Relaxed structures from a DFT study of these cases:
- HfCl4 adsorbed on α-cristobalite SiO2(101) with 4.9 NH2 per nm²
- the reaction N-H* + HfCl4 → N-HfCl3* + HCl on α-cristobalite SiO2(101) with 4.9 NH2 per nm²

They can include metastable forms and reference structures, such as a clean host or a free molecule. Learned potentials proposed many of the starting structures, and made any amorphous part.

A slab (Cl4H24HfN8O56Si32), relaxed in r2SCAN+rVV10 with the first 40 atoms held:
125
Lattice="12.8567 0 0 -2.0524 12.6918 0 0 0 27.5" pbc="T T F"
H 7.08 2.814 6
H 3.353 5.987 6
H -0.375 9.16 6
H 8.755 12.333 6
H 1.73 0.184 6.474
H 10.859 3.357 6.474
H 7.132 6.53 6.474
H 3.405 9.703 6.474
O 5.86 1.102 7.332
O 2.133 4.275 7.332
O 11.262 7.448 7.332
O 7.535 10.621 7.332
Si 6.589 2.542 7.355
Si 2.862 5.715 7.355
Si -0.866 8.888 7.355
Si 8.264 12.061 7.355
Si 2.254 0.294 7.843
O 9.266 0.518 7.774
Si 11.383 3.467 7.843
O 5.539 3.691 7.774
Si 7.656 6.64 7.843
O 1.812 6.864 7.774
Si 3.929 9.813 7.843
O 10.942 10.037 7.774
O 0 2.816 7.898
O 9.129 5.989 7.898
O 5.402 9.162 7.898
O 1.675 12.335 7.898
Si 5.232 0.017 8.345
O 2.383 1.84 8.29
Si 1.505 3.19 8.345
O 11.512 5.013 8.29
Si 10.634 6.363 8.345
O 7.785 8.186 8.29
Si 6.907 9.536 8.345
O 4.058 11.358 8.29
O 7.806 2.577 8.414
O 4.078 5.75 8.414
O 0.351 8.923 8.414
O 9.48 12.096 8.414
Si 5.373 4.892 8.847
Si 10.78 11.239 8.848
Si 9.102 1.719 8.855
O 10.409 2.669 8.869
O 6.68 5.843 8.864
Si 1.651 8.065 8.855
O 2.953 9.023 8.863
O -0.774 12.193 8.864
O 5.263 0.668 9.816
O 1.542 3.819 9.827
O 10.66 6.995 9.831
O 6.958 10.175 9.826
O 5.134 4.311 10.331
O 10.579 10.662 10.339
O 8.894 1.165 10.372
O 1.481 7.502 10.361
Si 4.631 0.449 11.276
O 0.137 2.199 11.338
Si 0.934 3.607 11.303
O 9.264 5.329 11.295
Si 10.061 6.736 11.304
O 5.599 8.483 11.29
Si 6.372 9.896 11.296
O 1.812 11.721 11.313
O 3.644 1.659 11.638
O -0.069 4.827 11.628
O 9.04 7.924 11.696
O 5.355 11.114 11.655
Si 5.726 4.486 11.825
Si -1.715 10.852 11.844
Si 9.496 1.368 11.861
O 7.193 3.817 11.887
Si 2.011 7.695 11.88
O 10.941 0.695 11.998
O -0.242 10.211 11.982
O 3.486 7.066 12.074
O 5.882 6.047 12.222
O 5.865 0.452 12.335
O 9.58 2.907 12.318
O 2.123 9.254 12.294
O -1.597 12.408 12.257
Si 12.475 1.093 12.404
O 2.118 3.623 12.4
Si 8.681 4.259 12.365
O 11.244 6.76 12.402
Si 5.031 7.421 12.385
O 7.54 9.939 12.404
Si 1.273 10.63 12.387
Si 5.11 12.295 12.704
Si 3.433 2.771 12.817
Si -0.284 5.925 12.809
Si 8.858 9.083 12.814
O 10.14 10.07 12.836
O 8.47 0.581 12.908
O 4.73 3.742 12.855
O 1.002 6.914 12.875
N 8.79 4.93 13.927
N 5.214 8.131 13.933
N 1.517 11.307 13.935
N -0.15 1.713 13.968
H -0.379 2.694 14.108
H 8.2 5.738 14.095
H 1.258 12.283 14.066
N 3.186 2.024 14.315
N -0.521 5.186 14.317
H 6.174 8.136 14.273
N 8.565 8.337 14.325
N 4.95 11.7 14.349
H 5.259 10.729 14.435
H 2.23 1.95 14.641
H 11.387 5.066 14.646
H 9.248 7.633 14.582
H 3.968 11.721 14.632
H 12.314 1.178 14.732
H 8.691 4.276 14.695
H 4.611 7.77 14.661
H 1.224 10.768 14.738
Cl 6.58 2.036 15.087
H 3.859 2.124 15.058
H 0.136 5.3 15.07
H 8.457 8.98 15.101
Cl 8.085 11.61 15.129
Hf 8.384 0.516 15.48
Cl 9.923 2.292 15.819
Cl 5.711 12.513 17.601

A slab (Cl4H24HfN8O56Si32), relaxed in r2SCAN+rVV10 with the first 40 atoms held:
125
Lattice="12.8567 0 0 -2.0524 12.6918 0 0 0 27.5" pbc="T T F"
H 7.08 2.814 6
H 3.353 5.987 6
H -0.375 9.16 6
H 8.755 12.333 6
H 1.73 0.184 6.474
H 10.859 3.357 6.474
H 7.132 6.53 6.474
H 3.405 9.703 6.474
O 5.86 1.102 7.332
O 2.133 4.275 7.332
O 11.262 7.448 7.332
O 7.535 10.621 7.332
Si 6.589 2.542 7.355
Si 2.862 5.715 7.355
Si -0.866 8.888 7.355
Si 8.264 12.061 7.355
Si 2.254 0.294 7.843
O 9.266 0.518 7.774
Si 11.383 3.467 7.843
O 5.539 3.691 7.774
Si 7.656 6.64 7.843
O 1.812 6.864 7.774
Si 3.929 9.813 7.843
O 10.942 10.037 7.774
O 0 2.816 7.898
O 9.129 5.989 7.898
O 5.402 9.162 7.898
O 1.675 12.335 7.898
Si 5.232 0.017 8.345
O 2.383 1.84 8.29
Si 1.505 3.19 8.345
O 11.512 5.013 8.29
Si 10.634 6.363 8.345
O 7.785 8.186 8.29
Si 6.907 9.536 8.345
O 4.058 11.358 8.29
O 7.806 2.577 8.414
O 4.078 5.75 8.414
O 0.351 8.923 8.414
O 9.48 12.096 8.414
Si 9.104 1.721 8.848
Si 5.373 4.891 8.849
Si 10.78 11.24 8.849
O 10.408 2.673 8.867
O 6.681 5.842 8.865
Si 1.651 8.065 8.854
O 2.954 9.021 8.865
O -0.774 12.194 8.864
O 5.26 0.659 9.82
O 1.539 3.814 9.831
O 10.644 6.977 9.841
O 6.958 10.17 9.828
O 8.894 1.151 10.345
O 5.141 4.315 10.338
O 10.589 10.67 10.345
O 1.473 7.501 10.36
Si 4.63 0.435 11.281
O 0.126 2.201 11.349
Si 0.933 3.601 11.308
Si 10.061 6.73 11.323
O 5.623 8.441 11.269
Si 6.345 9.885 11.287
O 1.793 11.714 11.312
O 9.285 5.312 11.361
O 3.632 1.645 11.633
O -0.065 4.826 11.636
O 5.279 11.056 11.632
O 9.042 7.922 11.713
Si 5.73 4.472 11.836
Si 9.465 1.297 11.851
O 7.197 3.806 11.904
Si 2.01 7.692 11.876
Si -1.725 10.865 11.857
O 10.935 0.656 11.964
O -0.258 10.212 12.022
O 3.486 7.061 12.058
O 9.559 2.838 12.331
O 5.872 6.028 12.258
O 2.116 9.25 12.294
O -1.597 12.419 12.28
O 5.848 0.436 12.351
Si 12.444 1.091 12.398
O 2.12 3.614 12.404
Si 8.694 4.206 12.39
O 11.254 6.771 12.41
Si 5.03 7.41 12.377
O 7.507 9.941 12.409
Si 1.267 10.625 12.392
Si 5.089 12.243 12.708
O 8.456 0.472 12.821
Si 3.433 2.753 12.813
Si -0.278 5.926 12.813
Si 8.833 9.096 12.811
O 10.106 10.097 12.839
O 4.741 3.709 12.862
O 1.011 6.909 12.88
N 5.191 8.152 13.916
N 1.547 11.296 13.941
N -0.234 1.725 13.967
N 8.811 4.833 13.977
H -0.426 2.713 14.104
H 8.314 5.703 14.136
H 1.284 12.27 14.082
N 3.194 2.003 14.315
N -0.523 5.185 14.322
H 6.143 8.142 14.278
N 8.541 8.372 14.336
H 5.042 10.525 14.265
N 4.752 11.511 14.275
H 3.722 11.469 14.352
H 11.377 5.103 14.642
H 4.565 7.819 14.638
H 12.266 1.189 14.746
H 2.242 1.943 14.654
H 8.574 4.186 14.719
H 9.275 7.749 14.653
H 1.275 10.753 14.75
H 3.867 2.122 15.056
H 0.119 5.338 15.082
H 8.341 9.028 15.083
Cl 6.694 1.782 15.36
Cl 7.65 11.577 15.511
Hf 5.593 12.494 16.222
Cl 4.129 11.029 17.302
Cl 8.543 0.829 18.136

A slab (Cl4H24HfN8O56Si32), relaxed in r2SCAN+rVV10 with the first 40 atoms held:
125
Lattice="12.8567 0 0 -2.0524 12.6918 0 0 0 27.5" pbc="T T F"
H 7.08 2.814 6
H 3.353 5.987 6
H -0.375 9.16 6
H 8.755 12.333 6
H 1.73 0.184 6.474
H 10.859 3.357 6.474
H 7.132 6.53 6.474
H 3.405 9.703 6.474
O 5.86 1.102 7.332
O 2.133 4.275 7.332
O 11.262 7.448 7.332
O 7.535 10.621 7.332
Si 6.589 2.542 7.355
Si 2.862 5.715 7.355
Si -0.866 8.888 7.355
Si 8.264 12.061 7.355
Si 2.254 0.294 7.843
O 9.266 0.518 7.774
Si 11.383 3.467 7.843
O 5.539 3.691 7.774
Si 7.656 6.64 7.843
O 1.812 6.864 7.774
Si 3.929 9.813 7.843
O 10.942 10.037 7.774
O 0 2.816 7.898
O 9.129 5.989 7.898
O 5.402 9.162 7.898
O 1.675 12.335 7.898
Si 5.232 0.017 8.345
O 2.383 1.84 8.29
Si 1.505 3.19 8.345
O 11.512 5.013 8.29
Si 10.634 6.363 8.345
O 7.785 8.186 8.29
Si 6.907 9.536 8.345
O 4.058 11.358 8.29
O 7.806 2.577 8.414
O 4.078 5.75 8.414
O 0.351 8.923 8.414
O 9.48 12.096 8.414
Si 5.378 4.894 8.849
Si 1.649 8.067 8.849
Si 10.776 11.237 8.849
Si 9.106 1.719 8.854
O 10.409 2.675 8.865
O 6.681 5.848 8.863
O 2.953 9.019 8.865
O -0.774 12.188 8.865
O 5.24 0.631 9.841
O 1.557 3.823 9.828
O 10.659 7.006 9.819
O 6.942 10.162 9.829
O 5.19 4.324 10.346
O 1.439 7.496 10.345
O 10.542 10.663 10.339
O 8.928 1.157 10.36
Si 4.655 0.388 11.323
O 0.216 2.096 11.267
Si 0.938 3.541 11.285
O 9.243 5.369 11.31
Si 10.028 6.782 11.28
O 5.522 8.552 11.346
Si 6.333 9.951 11.305
O 1.826 11.662 11.365
O -0.128 4.713 11.623
O 9.029 7.991 11.629
O 5.336 11.177 11.63
O 3.639 1.583 11.714
Si -1.729 10.819 11.838
Si 9.462 1.349 11.877
Si 5.727 4.524 11.86
Si 2.006 7.643 11.853
O -0.262 10.156 11.909
O 7.193 3.87 12.034
O 3.477 7.005 11.971
O 10.937 0.72 12.061
O 9.567 2.907 12.293
O 5.856 6.079 12.277
O 2.098 9.184 12.333
O -1.589 12.375 12.262
O 5.849 0.428 12.41
Si 12.482 1.068 12.377
O 2.098 3.597 12.411
Si 8.72 4.283 12.395
O 11.246 6.783 12.35
Si 4.986 7.442 12.398
O 7.519 9.962 12.401
Si 1.236 10.554 12.392
Si -0.318 5.896 12.706
Si 3.427 2.756 12.812
O 4.697 3.76 12.84
O 0.998 6.816 12.822
Si 8.83 9.098 12.81
Si 5.121 12.274 12.81
O 8.461 0.567 12.88
O 10.138 10.054 12.863
N -0.213 1.814 13.915
N 9.01 4.956 13.941
N 5.172 8.079 13.964
N 1.355 11.177 13.98
H 8.754 5.932 14.082
H 4.99 9.07 14.099
H 0.862 12.048 14.144
H -0.376 4.162 14.246
H 0.738 1.8 14.279
N 3.134 2.035 14.338
N -0.662 5.15 14.264
H 11.163 5.109 14.332
N 8.588 8.341 14.31
N 4.877 11.525 14.316
H 12.014 1.489 14.637
H 7.631 8.276 14.633
H 3.92 11.438 14.632
H 3.872 1.421 14.663
H 4.813 7.549 14.746
H 1.121 10.529 14.722
H 8.741 4.416 14.753
H 2.924 2.693 15.08
H 9.244 8.487 15.061
H 5.512 11.692 15.08
Cl -0.783 8.093 15.387
Cl 2.229 5.236 15.536
Hf 0.148 6.098 16.237
Cl 11.545 4.581 17.257
Cl 0.982 7.085 18.201

A slab (Cl4H24HfN8O56Si32), relaxed in r2SCAN+rVV10 with the first 40 atoms held:
125
Lattice="12.8567 0 0 -2.0524 12.6918 0 0 0 27.5" pbc="T T F"
H 7.08 2.814 6
H 3.353 5.987 6
H -0.375 9.16 6
H 8.755 12.333 6
H 1.73 0.184 6.474
H 10.859 3.357 6.474
H 7.132 6.53 6.474
H 3.405 9.703 6.474
O 5.86 1.102 7.332
O 2.133 4.275 7.332
O 11.262 7.448 7.332
O 7.535 10.621 7.332
Si 6.589 2.542 7.355
Si 2.862 5.715 7.355
Si -0.866 8.888 7.355
Si 8.264 12.061 7.355
Si 2.254 0.294 7.843
O 9.266 0.518 7.774
Si 11.383 3.467 7.843
O 5.539 3.691 7.774
Si 7.656 6.64 7.843
O 1.812 6.864 7.774
Si 3.929 9.813 7.843
O 10.942 10.037 7.774
O 0 2.816 7.898
O 9.129 5.989 7.898
O 5.402 9.162 7.898
O 1.675 12.335 7.898
Si 5.232 0.017 8.345
O 2.383 1.84 8.29
Si 1.505 3.19 8.345
O 11.512 5.013 8.29
Si 10.634 6.363 8.345
O 7.785 8.186 8.29
Si 6.907 9.536 8.345
O 4.058 11.358 8.29
O 7.806 2.577 8.414
O 4.078 5.75 8.414
O 0.351 8.923 8.414
O 9.48 12.096 8.414
Si 5.376 4.895 8.847
Si 10.775 11.237 8.846
Si 9.11 1.718 8.859
O 10.408 2.68 8.862
O 6.681 5.847 8.864
Si 1.647 8.063 8.857
O 2.952 9.017 8.867
O -0.775 12.19 8.867
O 5.278 0.616 9.84
O 1.527 3.835 9.828
O 10.656 7.046 9.799
O 6.923 10.165 9.828
O 5.154 4.333 10.339
O 10.535 10.663 10.336
O 8.993 1.144 10.369
O 1.434 7.494 10.36
Si 4.658 0.392 11.308
O 0.18 2.142 11.304
Si 0.944 3.568 11.301
O 9.214 5.423 11.253
Si 10.017 6.824 11.255
Si 6.307 9.978 11.305
O 5.483 8.587 11.363
O 1.804 11.678 11.356
O 3.658 1.619 11.616
O 9.019 8.03 11.62
O 5.328 11.219 11.631
O -0.125 4.716 11.695
Si 5.711 4.541 11.844
Si -1.741 10.825 11.833
Si 9.47 1.404 11.901
Si 1.976 7.645 11.881
O -0.274 10.169 11.92
O 7.181 3.892 11.97
O 3.449 7.014 12.014
O 10.944 0.795 12.205
O 9.57 2.981 12.217
O -1.602 12.386 12.246
Si 8.695 4.334 12.339
O 5.837 6.098 12.255
O 11.245 6.822 12.308
O 2.079 9.195 12.334
O 5.817 0.434 12.43
Si 12.509 1.091 12.404
O 2.123 3.575 12.397
Si 4.967 7.458 12.408
O 7.504 9.997 12.39
Si 1.228 10.57 12.39
Si 3.459 2.738 12.775
O 4.705 3.767 12.84
Si -0.356 5.911 12.752
Si 8.809 9.13 12.802
Si 5.119 12.315 12.815
O 8.432 0.637 12.868
O 0.957 6.842 12.871
O 10.124 10.081 12.871
N 8.952 5.032 13.873
N 0.09 1.699 14.007
H 8.646 5.99 14.027
N 5.192 8.081 13.975
N 1.36 11.19 13.976
H 1.12 1.626 14.071
H 5.024 9.071 14.126
N 3.223 1.875 14.236
H 10.944 5.161 14.209
H 0.86 12.049 14.174
N 11.98 5.225 14.293
N 8.563 8.372 14.303
N 4.922 11.563 14.329
H 3.964 1.21 14.428
H 7.594 8.27 14.584
H 12.615 0.995 14.671
H 8.791 4.463 14.694
H 1.21 10.538 14.734
H 3.972 11.474 14.663
H 4.86 7.544 14.763
H -0.721 5.929 15.018
H 3.066 2.438 15.065
H 9.149 8.612 15.087
H 5.553 11.802 15.078
Cl 10.322 2.478 15.411
Cl 1.828 4.472 15.47
Hf -0.333 3.414 15.733
Cl 0.544 1.677 17.097
Cl 11.785 4.853 17.449

A slab (Cl4H24HfN8O56Si32), relaxed in r2SCAN+rVV10 with the first 40 atoms held:
125
Lattice="12.8567 0 0 -2.0524 12.6918 0 0 0 27.5" pbc="T T F"
H 7.08 2.814 6
H 3.353 5.987 6
H -0.375 9.16 6
H 8.755 12.333 6
H 1.73 0.184 6.474
H 10.859 3.357 6.474
H 7.132 6.53 6.474
H 3.405 9.703 6.474
O 5.86 1.102 7.332
O 2.133 4.275 7.332
O 11.262 7.448 7.332
O 7.535 10.621 7.332
Si 6.589 2.542 7.355
Si 2.862 5.715 7.355
Si -0.866 8.888 7.355
Si 8.264 12.061 7.355
Si 2.254 0.294 7.843
O 9.266 0.518 7.774
Si 11.383 3.467 7.843
O 5.539 3.691 7.774
Si 7.656 6.64 7.843
O 1.812 6.864 7.774
Si 3.929 9.813 7.843
O 10.942 10.037 7.774
O 0 2.816 7.898
O 9.129 5.989 7.898
O 5.402 9.162 7.898
O 1.675 12.335 7.898
Si 5.232 0.017 8.345
O 2.383 1.84 8.29
Si 1.505 3.19 8.345
O 11.512 5.013 8.29
Si 10.634 6.363 8.345
O 7.785 8.186 8.29
Si 6.907 9.536 8.345
O 4.058 11.358 8.29
O 7.806 2.577 8.414
O 4.078 5.75 8.414
O 0.351 8.923 8.414
O 9.48 12.096 8.414
Si 1.645 8.066 8.849
Si 9.102 1.721 8.853
O 10.41 2.668 8.869
Si 5.375 4.893 8.851
O 6.679 5.848 8.863
O 2.954 9.017 8.865
Si 10.78 11.237 8.852
O -0.773 12.192 8.864
O 5.273 0.656 9.823
O 1.546 3.822 9.826
O 10.686 7.009 9.818
O 6.939 10.157 9.836
O 5.172 4.325 10.346
O 1.411 7.512 10.347
O 10.59 10.661 10.348
O 8.897 1.168 10.37
Si 4.655 0.437 11.29
O 0.175 2.172 11.331
Si 0.946 3.594 11.304
O 9.274 5.364 11.281
Si 10.078 6.766 11.287
O 5.517 8.532 11.344
Si 6.368 9.901 11.317
O 1.867 11.692 11.341
O 3.653 1.637 11.645
O -0.075 4.798 11.635
O 9.063 7.97 11.633
O 5.393 11.148 11.695
Si 9.52 1.4 11.846
Si 5.752 4.493 11.848
Si 1.994 7.657 11.846
O 7.225 3.848 11.943
O 3.466 7.001 11.908
Si -1.694 10.833 11.853
O 10.957 0.707 11.978
O -0.211 10.203 11.977
O 9.61 2.938 12.286
O 5.877 6.058 12.268
O 2.148 9.207 12.309
O -1.594 12.386 12.279
O 5.886 0.468 12.356
Si 12.492 1.082 12.403
O 2.136 3.616 12.395
Si 8.726 4.303 12.378
O 11.265 6.774 12.381
Si 4.97 7.391 12.363
O 7.546 9.907 12.41
Si 1.306 10.595 12.396
Si 5.148 12.34 12.73
Si 3.448 2.761 12.815
Si -0.288 5.909 12.807
Si 8.88 9.072 12.812
O 8.497 0.639 12.915
O 4.745 3.732 12.855
O 1.016 6.879 12.871
O 10.183 10.031 12.857
N 8.918 4.988 13.912
N -0.139 1.713 13.963
N 5.07 7.991 13.97
N 1.547 11.254 13.955
H -0.361 2.696 14.098
H 8.726 5.977 14.051
H 1.311 12.236 14.082
N 3.212 2.014 14.318
N -0.535 5.176 14.314
N 8.646 8.316 14.323
H 4.294 8.575 14.258
N 5.02 11.777 14.389
H 5.424 10.852 14.527
H 2.256 1.936 14.643
H 11.364 5.034 14.61
H 12.32 1.184 14.729
H 8.676 4.444 14.728
H 5.219 7.287 14.68
H 7.717 8.427 14.709
H 1.206 10.725 14.746
H 4.05 11.755 14.705
H 9.332 8.505 15.039
Cl 6.654 2.146 15.067
H 3.877 2.153 15.062
H 0.089 5.339 15.086
Cl 8.144 11.725 15.089
Hf 8.469 0.64 15.475
Cl 9.997 2.402 15.876
Cl 5.777 12.611 17.585

A slab (Cl4H24HfN8O56Si32), relaxed in r2SCAN+rVV10 with the first 40 atoms held:
125
Lattice="12.8567 0 0 -2.0524 12.6918 0 0 0 27.5" pbc="T T F"
H 7.08 2.814 6
H 3.353 5.987 6
H -0.375 9.16 6
H 8.755 12.333 6
H 1.73 0.184 6.474
H 10.859 3.357 6.474
H 7.132 6.53 6.474
H 3.405 9.703 6.474
O 5.86 1.102 7.332
O 2.133 4.275 7.332
O 11.262 7.448 7.332
O 7.535 10.621 7.332
Si 6.589 2.542 7.355
Si 2.862 5.715 7.355
Si -0.866 8.888 7.355
Si 8.264 12.061 7.355
Si 2.254 0.294 7.843
O 9.266 0.518 7.774
Si 11.383 3.467 7.843
O 5.539 3.691 7.774
Si 7.656 6.64 7.843
O 1.812 6.864 7.774
Si 3.929 9.813 7.843
O 10.942 10.037 7.774
O 0 2.816 7.898
O 9.129 5.989 7.898
O 5.402 9.162 7.898
O 1.675 12.335 7.898
Si 5.232 0.017 8.345
O 2.383 1.84 8.29
Si 1.505 3.19 8.345
O 11.512 5.013 8.29
Si 10.634 6.363 8.345
O 7.785 8.186 8.29
Si 6.907 9.536 8.345
O 4.058 11.358 8.29
O 7.806 2.577 8.414
O 4.078 5.75 8.414
O 0.351 8.923 8.414
O 9.48 12.096 8.414
Si 1.645 8.066 8.849
Si 9.102 1.72 8.853
O 10.41 2.668 8.868
Si 5.375 4.893 8.851
O 6.679 5.848 8.863
O 2.954 9.017 8.866
Si 10.78 11.237 8.851
O -0.773 12.192 8.864
O 5.272 0.655 9.823
O 1.547 3.822 9.826
O 10.687 7.005 9.819
O 6.943 10.155 9.838
O 5.17 4.331 10.349
O 1.405 7.514 10.346
O 10.589 10.66 10.345
O 8.897 1.165 10.37
Si 4.656 0.428 11.289
O 0.175 2.166 11.325
Si 0.946 3.588 11.303
O 9.278 5.356 11.285
Si 10.081 6.759 11.29
O 5.526 8.514 11.329
Si 6.369 9.889 11.315
O 1.871 11.681 11.335
O 3.648 1.624 11.646
O -0.076 4.79 11.638
O 9.068 7.962 11.64
O 5.387 11.131 11.694
Si 9.518 1.391 11.847
Si 1.991 7.654 11.844
O 7.222 3.85 11.942
Si 5.747 4.492 11.853
O 3.464 6.999 11.894
Si -1.694 10.83 11.85
O 10.957 0.702 11.978
O -0.212 10.198 11.974
O 9.605 2.929 12.292
O 5.867 6.054 12.288
O 2.144 9.201 12.315
O -1.593 12.382 12.278
O 5.886 0.459 12.353
Si 12.492 1.078 12.399
O 2.136 3.608 12.393
Si 8.725 4.296 12.38
O 11.268 6.769 12.384
Si 4.964 7.391 12.36
O 7.541 9.895 12.415
Si 1.304 10.591 12.395
Si 5.146 12.326 12.727
Si 3.446 2.75 12.814
Si -0.286 5.901 12.808
Si 8.879 9.066 12.815
O 8.496 0.624 12.911
O 4.744 3.719 12.854
O 1.019 6.87 12.87
O 10.18 10.029 12.851
N 8.915 4.979 13.917
N -0.136 1.713 13.958
N 5.035 8.024 13.956
N 1.542 11.259 13.95
H -0.358 2.697 14.091
H 8.68 5.958 14.056
H 1.318 12.246 14.069
H 4.228 8.572 14.228
N 3.208 2 14.316
N -0.535 5.17 14.316
N 8.639 8.314 14.327
N 5.014 11.76 14.385
H 5.402 10.826 14.514
H 2.249 1.924 14.634
H 11.364 5.027 14.611
H 12.325 1.186 14.726
H 8.677 4.424 14.727
H 5.222 7.345 14.682
H 1.187 10.742 14.743
H 4.043 11.748 14.699
H 7.766 8.547 14.781
H 9.392 8.388 14.997
Cl 6.645 2.116 15.081
H 3.863 2.155 15.066
H 0.088 5.332 15.09
Cl 8.136 11.698 15.092
Hf 8.462 0.611 15.482
Cl 9.991 2.377 15.867
Cl 5.785 12.579 17.595

A slab (H24N8O56Si32), relaxed in r2SCAN+rVV10 with the first 40 atoms held:
120
Lattice="12.8567 0 0 -2.0524 12.6918 0 0 0 27.5" pbc="T T F"
H 7.08 2.814 6
H 3.353 5.987 6
H -0.375 9.16 6
H 8.755 12.333 6
H 1.73 0.184 6.474
H 10.859 3.357 6.474
H 7.132 6.53 6.474
H 3.405 9.703 6.474
O 5.86 1.102 7.332
O 2.133 4.275 7.332
O 11.262 7.448 7.332
O 7.535 10.621 7.332
Si 6.589 2.542 7.355
Si 2.862 5.715 7.355
Si -0.866 8.888 7.355
Si 8.264 12.061 7.355
Si 2.254 0.294 7.843
O 9.266 0.518 7.774
Si 11.383 3.467 7.843
O 5.539 3.691 7.774
Si 7.656 6.64 7.843
O 1.812 6.864 7.774
Si 3.929 9.813 7.843
O 10.942 10.037 7.774
O 0 2.816 7.898
O 9.129 5.989 7.898
O 5.402 9.162 7.898
O 1.675 12.335 7.898
Si 5.232 0.017 8.345
O 2.383 1.84 8.29
Si 1.505 3.19 8.345
O 11.512 5.013 8.29
Si 10.634 6.363 8.345
O 7.785 8.186 8.29
Si 6.907 9.536 8.345
O 4.058 11.358 8.29
O 7.806 2.577 8.414
O 4.078 5.75 8.414
O 0.351 8.923 8.414
O 9.48 12.096 8.414
Si 5.373 4.89 8.845
Si 10.778 11.241 8.845
Si 9.103 1.719 8.852
O 10.408 2.674 8.865
O 6.68 5.842 8.866
Si 1.651 8.066 8.855
O 2.954 9.02 8.865
O -0.773 12.192 8.865
O 5.269 0.653 9.823
O 1.543 3.826 9.825
O 10.654 6.989 9.836
O 6.956 10.158 9.834
O 8.901 1.152 10.349
O 5.14 4.293 10.326
O 10.563 10.672 10.338
O 1.474 7.504 10.363
Si 4.669 0.438 11.301
O 0.144 2.19 11.327
Si 0.939 3.598 11.298
O 9.284 5.318 11.33
Si 10.063 6.734 11.311
O 5.609 8.488 11.327
Si 6.341 9.931 11.307
O 1.834 11.713 11.34
O 3.647 1.643 11.63
O -0.074 4.808 11.637
O 5.324 11.131 11.641
O 9.042 7.921 11.708
Si 5.737 4.472 11.815
Si -1.717 10.859 11.835
Si 9.46 1.296 11.86
O 7.203 3.805 11.9
Si 2.013 7.692 11.879
O -0.25 10.203 11.947
O 10.94 0.662 11.972
O 3.487 7.058 12.059
O 5.886 6.034 12.198
O 9.58 2.852 12.312
O 2.104 9.243 12.316
O -1.592 12.411 12.273
O 5.869 0.478 12.381
Si 12.454 1.087 12.378
O 2.129 3.617 12.391
Si 8.705 4.209 12.359
O 11.252 6.764 12.405
Si 5.032 7.405 12.385
O 7.529 9.964 12.417
Si 1.258 10.623 12.389
Si 3.445 2.759 12.795
Si -0.278 5.919 12.803
Si 8.845 9.103 12.795
O 10.132 10.086 12.838
Si 5.091 12.256 12.803
O 8.467 0.508 12.857
O 4.749 3.723 12.859
O 1.012 6.895 12.876
N -0.198 1.737 13.943
N 8.827 4.858 13.944
N 1.417 11.29 13.949
N 5.195 8.034 13.965
H -0.392 2.727 14.067
H 8.317 5.723 14.092
H 1.224 12.28 14.068
N 3.196 2.021 14.307
N -0.527 5.18 14.318
H 6.145 8.043 14.323
N 8.565 8.377 14.329
N 4.75 11.578 14.321
H 5.189 10.685 14.508
H 3.75 11.465 14.464
H 2.234 1.941 14.614
H 11.368 5.097 14.622
H 9.313 7.763 14.632
H 12.289 1.215 14.725
H 8.598 4.217 14.692
H 4.566 7.674 14.668
H 1.075 10.768 14.742
H 3.834 2.181 15.068
H 0.098 5.371 15.083
H 8.373 9.024 15.083
